Relaxed structures: amorphous Zn43In31Sn26 oxide

A learned potential made each cell by melting and quenching, and DFT then relaxed it at 0 K.

A cell of the glass, with its volume free (In12O58Sn11Zn18), relaxed in r2SCAN+rVV10:
99
Lattice="10.7645 0 0 0 10.7645 0 0 0 10.7645" pbc="T T T"
O 1.644 7.097 0.022
O 1.456 4.237 0.152
Sn 8.99 5.607 0.156
O 4.305 6.174 0.212
O 9.184 3.611 0.357
O 7.224 1.156 0.742
O 1.022 1.312 0.957
O 7.286 6.104 1.039
O 4.001 3.036 1.202
Sn 3.136 7.532 1.291
Sn 5.337 1.438 1.521
O 9.649 9.244 1.494
O 10.191 6.332 1.632
Zn 1.113 5.307 1.748
Zn 10.744 0.083 1.927
O 3.47 0.451 1.994
O 1.493 8.861 2.189
Zn 8.047 10.648 2.216
Zn 9.781 3.083 2.276
In 2.261 2.236 2.366
Zn 7.071 4.851 2.495
O 2.952 5.777 2.486
O 6.119 10.645 2.62
O 6.197 2.959 2.689
Zn 4.545 4.379 2.688
O 9.383 1.232 2.885
O 0.799 3.684 2.896
Sn 10.418 7.962 2.929
O 4.031 8.445 2.87
O 8.621 4.197 3.427
Sn 2.719 9.925 3.534
O 1.364 0.691 3.642
O 5.765 5.672 3.74
O 3.47 3.199 3.819
Zn 7.649 2.496 3.996
O 0.724 6.669 4.02
Zn 4.283 6.978 4.105
O 8.81 7.234 4.178
O 10.511 9.395 4.431
O 7.938 9.867 4.353
In 1.94 4.65 4.48
Zn 9.618 5.445 4.577
Sn 5.982 10.161 4.576
O 4.112 0.159 4.72
Zn 6.997 6.791 4.743
In 10.449 0.73 4.892
O 6.385 1.485 5.23
O 5.529 8.151 5.205
In 4.433 2.331 5.447
O 3.146 6.189 5.418
O 2.342 9.167 5.419
O 8.874 2.017 5.487
O 0.248 4.745 5.685
Sn 9.043 8.792 5.705
In 1.432 7.373 5.948
O 2.814 3.672 6.193
O 8.445 5.074 6.544
O 6.335 10.129 6.622
Zn 3.43 10.267 6.595
O 0.47 1.501 6.706
O 7.685 7.625 6.679
In 9.952 3.381 6.78
O 10.371 7.736 6.817
Sn 7.629 0.961 6.863
O 5.471 3.631 6.889
O 9.225 10.439 6.939
O 3.809 1.297 7.226
In 3.803 5.234 7.221
Sn 5.882 8.269 7.322
In 2.026 2.547 7.688
Sn 7.001 4.477 7.814
Zn 9.102 6.621 7.779
O 8.256 2.785 7.925
O 5.552 6.226 7.872
O 2.25 6.647 7.939
O 4.103 9.052 7.956
Zn 0.032 0.222 8.413
O 0.357 3.808 8.488
O 6.714 0.921 8.683
In 4.93 2.221 8.779
O 3.489 3.861 8.865
Zn 2.573 8.288 9.05
O 1.715 1.311 9.234
O 7.825 5.744 9.181
In 1.124 5.566 9.314
O 6.449 8.496 9.31
O 1.017 9.531 9.457
O 6.405 3.525 9.645
O 10.088 6.714 9.61
O 9.708 1.209 9.742
Zn 5.256 9.918 9.719
Sn 7.971 2.109 9.938
In 6.079 6.62 10.121
Zn 0.389 2.556 10.233
O 4.57 0.839 10.365
Zn 0.028 8.36 10.637
In 2.475 0.076 10.705
Zn 3.46 4.394 10.725
O 3.617 9.01 10.69

A cell of the glass, with its volume free (In14O61Sn11Zn18), relaxed in r2SCAN+rVV10:
104
Lattice="10.8931 0 0 0 10.8931 0 0 0 10.8931" pbc="T T T"
O 8.709 6.028 0.078
O 8.119 0.115 0.335
O 10.164 8.398 0.323
In 8.085 8.8 0.441
O 5.443 1.596 0.606
Zn 10.538 6.557 0.6
O 6.127 7.657 0.64
O 6.487 4.327 0.703
Zn 4.458 8.839 0.654
Zn 0.424 9.914 0.687
Sn 2.256 4.57 0.997
O 8.978 3.006 1.076
O 10.541 0.727 1.262
O 4.075 5.299 1.526
Zn 2.016 7.685 1.486
Sn 8.237 4.732 1.692
O 5.932 9.96 1.662
O 3.29 0.576 1.935
O 1.273 3.338 2.228
In 8.934 0.348 2.439
Zn 5.407 3.993 2.376
O 3.785 8.191 2.449
O 10.001 5.563 2.464
O 1.721 5.984 2.474
O 0.96 9.042 2.452
Zn 6.169 8.208 2.597
O 8.389 9.081 2.588
In 5.412 0.755 2.731
O 7.453 6.415 2.875
Zn 2.52 2.083 2.958
O 7.268 3.635 3.112
Zn 9.231 7.308 3.052
In 2.698 9.95 3.185
Zn 3.624 6.318 3.313
O 4.447 2.574 3.358
Sn 0.539 4.557 3.696
O 7.399 0.893 3.807
O 5.124 5.131 4.11
O 1.653 0.944 4.216
O 10.013 3.08 4.235
Zn 0.21 9.145 4.348
O 9.887 10.733 4.338
O 4.425 10.44 4.354
O 6.239 8.327 4.635
Sn 7.952 2.78 4.747
O 2.42 4.28 4.669
In 8.104 9.568 4.754
In 6.73 6.175 4.885
O 9.588 7.949 4.853
Zn 10.753 1.482 5.023
O 3.527 7.091 5.124
Sn 4.33 3.559 5.172
O 1.996 9.392 5.194
O 0.349 5.748 5.305
Sn 4.391 8.802 5.568
O 8.035 4.666 5.663
O 6.161 2.755 5.898
Sn 2.337 0.362 6.029
O 3.602 1.972 6.157
In 2.258 5.828 6.297
In 9.499 6.236 6.253
O 8.641 2.075 6.562
O 8.144 9.929 6.743
O 0.777 1.432 6.78
O 4.193 4.782 6.813
O 7.523 6.968 6.791
O 3.959 10.324 6.952
In 5.024 1.229 7.516
O 5.016 8.098 7.46
In 7.382 3.743 7.66
Zn 6.861 8.78 7.672
Zn 5.15 6.192 7.786
O 2.153 7.479 7.755
O 1.502 10.061 7.837
Sn 8.339 0.638 7.908
Zn 0.444 8.533 7.868
O 1.684 4.676 8.002
O 10.087 7.231 8.05
O 9.22 4.813 8.156
O 6.492 0.095 8.497
O 5.517 2.958 8.635
In 3.441 3.683 8.642
O 3.031 1.535 8.676
In 3.28 9.097 8.717
Sn 0.991 0.93 8.751
Zn 0.04 4.273 8.866
O 6.645 5.475 8.902
O 9.92 0.227 9.043
Sn 8.397 6.51 9.003
O 8.074 2.278 9.272
O 3.976 5.663 9.374
Zn 2.145 6.416 9.384
O 7.708 8.344 9.35
O 0.192 2.546 9.69
O 4.438 10.161 10.085
Zn 6.449 2.79 10.395
O 1.627 10.87 10.413
Zn 6.232 0.009 10.605
O 0.933 5.431 10.611
O 2.751 7.956 10.596
Sn 9.526 1.663 10.663
O 3.049 3.208 10.724
In 3.409 1.089 10.813
In 5.417 5.899 10.798

A cell of the glass, with its volume free (In12O58Sn11Zn18), relaxed in r2SCAN+rVV10:
99
Lattice="10.6588 0 0 0 10.6588 0 0 0 10.6588" pbc="T T T"
O 1.449 6.493 0.281
O 7.362 9.403 0.298
O 10.115 9.051 0.4
O 1.23 0.463 0.623
O 3.913 4.552 0.559
Sn 5.852 4.749 0.6
O 3.896 8.889 0.719
In 10.552 5.011 0.764
O 3.786 1.134 0.865
Sn 8.612 7.936 1.231
Sn 8.107 2.189 1.284
O 6.213 2.756 1.276
O 1.453 3.649 1.359
Zn 5.73 9.205 1.355
Zn 2.683 7.478 1.519
Zn 2.818 10.324 1.832
O 9.201 3.702 1.903
Sn 0.005 10.319 1.972
O 6.966 5.255 2.145
O 8.858 0.652 2.22
Zn 2.978 4.784 2.292
O 9.774 6.366 2.28
O 4.26 6.609 2.473
O 7.022 8.061 2.476
O 1.549 8.851 2.491
In 4.846 1.66 2.568
O 6.095 10.516 2.809
Zn 1.287 2.596 2.977
O 9.525 8.927 2.983
O 3.313 3.152 3.426
Sn 6.076 6.505 3.416
O 0.771 0.815 3.46
O 1.896 6.051 3.453
O 3.472 0.126 3.604
Sn 9.056 4.941 3.609
In 0.4 7.655 3.798
In 7.896 9.978 3.814
O 0.165 3.735 4.116
O 5.798 2.164 4.346
Zn 4.897 9.794 4.305
Zn 3.537 6.864 4.357
O 7.688 6.2 4.57
O 5.243 7.921 4.721
O 8.215 3.602 4.841
O 5.105 5.187 4.779
O 10.232 6.194 5.041
In 1.974 0.104 5.101
O 8.748 0.724 5.189
Sn 4.385 3.278 5.209
In 1.354 5.053 5.329
O 8.317 8.741 5.633
In 9.901 2.535 5.67
O 0.618 9.001 5.68
O 5.945 10.327 5.877
In 7.028 1.605 6.007
O 2.528 6.784 5.987
O 3.397 1.673 6.117
In 7.042 4.879 6.125
O 0.75 1.232 6.385
O 3.047 4.227 6.371
Zn 9.378 7.301 6.433
O 3.187 9.536 6.429
Zn 9.699 10.11 6.43
In 6.42 8.318 6.488
O 5.823 3.287 6.793
O 0.484 3.894 6.9
Zn 4.005 5.801 7.115
O 8.496 2.65 7.326
O 5.891 6.364 7.34
Sn 1.918 8.205 7.283
In 4.507 0.267 7.404
O 8.505 5.778 7.44
Sn 1.997 2.51 7.55
O 0.229 7.147 7.915
O 6.483 0.947 8.128
Zn 10.349 5.218 8.102
O 7.484 8.344 8.306
O 9.396 10.358 8.333
Zn 6.9 2.78 8.622
O 3.232 6.924 8.561
O 3.199 1.182 8.765
Zn 9.603 2.513 8.924
O 5.067 9.535 8.917
O 2.566 3.79 9.015
Sn 7.366 6.402 9.005
O 1.695 9.226 9.047
O 0.722 1.859 9.076
Sn 7.563 10.226 9.168
Zn 0.375 10.641 9.396
O 6.873 4.411 9.57
Zn 4.59 7.83 9.62
O 9.954 4.261 9.663
Zn 2.728 5.477 9.82
Zn 0.395 7.801 9.843
Zn 3.381 10.231 9.904
O 8.224 1.55 10.081
O 5.923 6.688 10.426
O 8.878 6.691 10.351
In 2.334 2.358 10.562

A cell of the glass, with its volume free (In14O59Sn10Zn18), relaxed in r2SCAN+rVV10:
101
Lattice="10.9099 0 0 0 10.9099 0 0 0 10.9099" pbc="T T T"
Zn 4.643 4.837 0.595
Zn 3.554 0.768 0.673
Sn 9.948 4.555 0.682
O 8.141 5.788 0.728
In 2.024 6.331 0.84
O 5.561 6.726 0.843
In 6.759 2.607 0.907
In 7.662 7.896 1.012
O 2.709 9.953 1.062
O 5.376 1.157 1.204
O 6.54 9.648 1.157
Zn 9.271 1.368 1.487
Sn 0.574 9.53 1.498
O 0.03 0.589 1.61
O 2.539 2.124 1.721
O 8.625 3.367 1.713
O 9.611 8.756 1.857
O 3.375 5.4 2.242
O 1.458 7.778 2.21
O 5.937 4.23 2.252
Sn 6.074 0.01 2.687
Sn 7.788 5.049 2.715
O 9.877 5.522 2.672
Zn 5.073 6.458 2.656
O 7.948 0.975 2.817
O 0.621 3.417 2.907
Zn 2.731 3.746 2.978
Sn 1.151 1.432 3.118
O 7.473 7.029 3.123
In 3.002 8.793 3.237
O 1.381 10.269 3.375
O 4.293 10.345 3.495
In 9.458 7.69 3.599
O 7.113 9.762 4.003
O 5.513 1.562 4.124
O 4.585 7.51 4.123
Zn 5.616 3.464 4.164
Sn 0.061 4.806 4.274
O 2.68 2.129 4.415
Sn 8.655 0.145 4.501
O 7.388 4.282 4.504
O 10.615 1.003 4.73
O 1.983 4.868 4.853
O 9.656 9.357 4.857
O 10.43 6.595 5.005
Zn 3.181 6.392 5.118
O 2.124 8.159 5.1
Sn 4.04 0.641 5.168
In 6.159 8.534 5.304
O 4.566 4.655 5.351
In 0.661 9.881 5.386
O 10.026 3.737 5.555
O 7.733 1.199 5.842
O 2.333 10.85 6.095
In 8.074 3.283 6.188
In 2.87 3.442 6.243
O 4.772 9.841 6.204
Zn 10.819 2.174 6.432
O 6.686 6.892 6.438
Zn 0.024 7.096 6.739
O 4.206 1.775 6.869
In 2.924 8.834 6.958
O 7.53 9.423 6.963
Sn 5.419 5.457 7.075
O 3.731 6.824 7.127
O 0.682 8.837 7.334
O 1.465 2.459 7.455
O 6.581 3.859 7.517
Zn 8.02 0.372 7.612
O 9.258 2.35 7.592
O 0.859 5.658 7.753
O 3.94 4.297 7.987
Zn 2.551 0.981 8.059
O 9.336 7.178 8.125
Zn 5.188 10.38 8.059
Sn 7.369 7.898 8.236
O 3.221 10.105 8.592
O 9.664 0.071 8.683
In 5.141 2.556 8.692
O 6.372 0.792 8.8
In 2.617 5.733 8.75
Zn 10.255 5.555 8.895
O 6.219 6.28 8.928
In 10.168 9.042 8.992
O 5.78 8.898 9.132
In 9.692 2.026 9.512
O 9.069 4.254 9.699
O 3.368 1.75 9.808
Zn 7.293 4.987 9.854
O 8.232 8.728 10.002
O 3.021 7.341 10.107
Zn 4.967 7.552 10.151
Zn 2.563 9.28 10.155
Zn 7.052 10.505 10.342
O 5.841 3.735 10.354
O 0.636 9.09 10.476
O 2.843 4.679 10.607
O 8.144 1.319 10.822
Zn 2.047 2.886 10.775
O 0.209 5.928 10.798
O 0.099 2.909 10.891

A cell of the glass, with its volume free (In12O57Sn11Zn17), relaxed in r2SCAN+rVV10:
97
Lattice="10.8194 0 0 0 10.8194 0 0 0 10.8194" pbc="T T T"
Sn 8.082 1.506 0
Sn 3.1 6.597 0.194
Zn 5.694 4.247 0.269
O 1.635 9.916 0.272
Sn 2.827 2.875 0.539
Zn 10.802 3.54 0.507
O 7.473 4.793 0.605
O 1.135 7.167 0.7
In 5.364 0.076 0.787
O 10.071 5.229 0.944
O 6.448 1.918 1.039
O 2.794 4.835 1.21
In 8.312 9.481 1.375
O 9.019 0.704 1.609
O 3.828 1.442 1.603
O 1.143 2.475 1.58
O 3.574 7.82 1.795
O 10.294 8.81 1.799
O 6.339 9.595 2.148
O 5.365 4.314 2.248
In 1.838 9.014 2.185
Sn 10.564 6.638 2.306
Zn 5.529 2.466 2.632
In 7.227 5.232 2.656
Zn 3.675 4.862 2.987
O 8.666 6.798 2.967
Zn 9.029 1.754 3.204
Zn 0.997 3.187 3.33
Zn 3.218 1.148 3.507
Zn 4.429 7.744 3.521
O 8.054 3.566 3.562
O 0.307 5.053 3.622
O 1.009 7.555 3.558
O 2.114 10.43 3.563
O 2.889 3.199 3.801
O 6.047 6.653 3.792
Zn 6.218 10.362 3.93
O 5.19 1.234 4.028
O 7.886 0.786 4.419
O 3.439 6.106 4.428
O 10.467 2.4 4.455
Zn 7.697 7.598 4.458
O 4.401 9.195 4.84
Sn 1.443 6.147 5.005
In 9.387 4.147 5.098
O 5.217 3.765 5.29
O 7.201 9.209 5.28
In 6.642 2.174 5.431
In 2.345 9.799 5.525
In 5.533 5.771 5.645
O 2.49 1.294 5.686
Zn 8.69 10.432 5.697
Sn 3.357 3.097 5.787
O 7.699 6.097 5.803
O 0.201 10.344 5.905
Zn 0.535 1.52 5.983
O 10.428 5.684 6.148
O 1.745 7.751 6.143
O 2.014 4.574 6.273
O 8.046 3.308 6.451
In 5.454 9.588 6.641
O 5.782 0.83 6.856
Sn 8.939 6.47 7.327
O 4.666 6.302 7.43
O 9.211 8.411 7.436
O 3.386 9.514 7.424
O 8.899 0.247 7.515
O 10.734 2.663 7.482
O 3.929 3.105 7.676
In 2.834 7.369 7.823
Sn 10.608 9.854 7.804
Zn 8.74 2.245 7.872
In 0.913 4.424 8.129
O 6.316 8.788 8.297
O 1.341 0.307 8.436
In 5.222 1.766 8.637
Zn 4.074 4.717 8.735
O 7.516 6.086 8.74
O 10.075 5.559 8.823
O 1.005 8.475 8.78
Zn 7.916 9.696 8.785
Zn 5.804 7.106 8.985
O 7.195 2.195 9.136
O 2.359 5.722 9.077
Zn 0.354 1.679 9.249
Sn 2.716 9.956 9.354
O 3.554 8.142 9.734
O 9.822 10.128 9.719
O 4.275 0.283 9.829
O 1.476 3.188 9.859
O 9.647 2.516 10.14
O 4.421 3.176 10.158
Sn 8.735 5.797 10.325
O 4.903 5.918 10.268
O 7.269 10.444 10.537
Sn 0.026 8.65 10.601
O 8.936 7.751 10.706

A cell of the glass, with its volume free (In14O61Sn11Zn18), relaxed in r2SCAN+rVV10:
104
Lattice="10.9932 0 0 0 10.9932 0 0 0 10.9932" pbc="T T T"
Zn 5.805 4.715 0.041
In 10.179 8.318 0.07
O 7.567 3.867 0.362
O 5.255 9.242 0.391
In 2.792 5.925 0.462
In 7.436 10.158 0.526
O 6.29 0.899 0.638
O 9.544 6.253 0.559
In 4.296 0.212 0.859
Sn 10.033 1.034 0.889
O 6.035 6.739 1.012
Zn 1.074 3.448 1.141
O 4.227 4.537 1.064
O 10.139 3.069 1.176
O 9.426 10.044 1.178
O 2.347 10.65 1.211
Zn 7.899 6.929 1.344
O 3.341 7.403 1.84
O 1.335 5.365 2.013
O 0.236 8.252 2.009
Sn 8.381 3.471 2.128
Sn 5.152 8.203 2.247
In 2.169 9.012 2.424
In 10.58 6.315 2.529
O 10.938 0.576 2.592
O 8.503 1.475 2.569
O 2.237 2.909 2.61
In 4.421 3.288 2.648
O 6.777 9.642 2.562
O 4.572 1.2 2.736
Zn 6.59 1.07 2.755
O 6.573 3.323 3.049
Zn 10.425 9.708 3.074
O 8.565 7.303 3.158
O 4.07 9.529 3.324
O 9.296 4.733 3.354
In 1.602 1.19 3.583
Zn 2.109 4.691 3.655
O 5.943 7.39 3.912
O 1.414 9.963 4.127
Sn 7.525 8.774 4.225
Zn 9.527 1.094 4.318
O 4.059 4.532 4.294
O 9.169 9.991 4.544
In 4.487 0.057 4.726
O 10.692 6.736 4.678
O 6.362 1.005 4.769
Zn 5.373 5.816 4.891
Sn 8.742 5.934 4.944
Zn 6.696 3.058 5.038
O 0.153 1.739 5.077
O 2.926 1.523 5.192
O 1.72 4.697 5.503
O 7.102 4.97 5.521
Zn 2.195 9.317 5.744
O 6.375 9.655 5.698
O 8.396 2.062 5.93
O 8.119 7.651 5.883
In 3.337 3.39 6.191
O 5.394 2.998 6.443
O 9.843 4.875 6.359
Sn 0.577 6.079 6.386
Zn 9.763 9.093 6.366
Sn 7.211 0.397 6.528
O 3.692 10.297 6.496
In 1.2 1.014 6.696
O 5.138 6.5 6.803
O 2.243 7.657 6.78
Zn 6.331 8.061 6.863
O 0.65 10.002 6.921
Sn 9.398 3.207 7.341
O 10.568 7.575 7.419
O 8.667 10.357 7.364
In 6.003 4.466 7.829
O 2.205 2.375 7.897
Sn 3.421 6.404 7.912
O 10.524 1.702 7.979
O 3.859 4.492 7.96
O 1.528 5.629 8.079
O 6.183 0.664 8.218
O 7.757 3.379 8.426
In 4.36 10.504 8.446
Sn 0.998 8.601 8.458
O 5.653 8.779 8.526
Zn 9.669 0.099 8.814
O 10.173 4.206 9.097
O 2.583 9.563 9.163
Zn 0.723 2.778 9.281
Zn 3.49 2.936 9.383
O 6.783 5.855 9.421
O 10.782 9.736 9.64
O 5.362 3.334 9.687
Zn 0.456 5.51 9.68
In 6.87 1.963 9.839
O 4 6.754 9.818
O 3.692 0.923 9.95
Zn 8.572 4.904 10.004
Sn 5.93 7.622 10.099
O 0.923 7.31 10.18
O 8.634 0.851 10.335
Zn 1.819 10.939 10.328
O 1.847 4.14 10.451
O 0.614 1.398 10.675
O 7.86 8.31 10.673
